Relaxed surfaces of La5O7Ti2S5Cu (Pmm2)

Miller indices refer to the conventional cell with roughly a = 3.9 Å, b = 3.9 Å, c = 22.5 Å. A slab's termination, or an adsorbate's site, needn't be the most stable one. Unless it was free, the lattice is the bulk crystal's, which may come from another functional.

A (001) slab (1 Cu, 5 La, 7 O, 5 S and 2 Ti atoms, net moment 0.5 μB), relaxed in r2SCAN with the first 12 atoms held:
20
Lattice="3.9664 0 0 0 4.0175 0 0 0 35.9043" pbc="T T F"
Cu 0 2.009 12.179
S 1.983 2.009 13.44
La 0 0 14.891
O 0 2.009 16.224
O 1.983 0 16.264
La 1.983 2.009 17.422
S 0 0 19.132
Ti 0 0 21.338
O 1.983 0 21.791
O 0 2.009 21.789
La 1.983 2.009 23.19
O 0 0 23.616
S 1.983 2.009 7.896
La 0 0 8.582
S 0 0 11.196
Ti 0 0 25.423
O 0 2.009 25.631
O 1.983 0 25.659
La 1.983 2.009 27.272
S 0 0 28.177
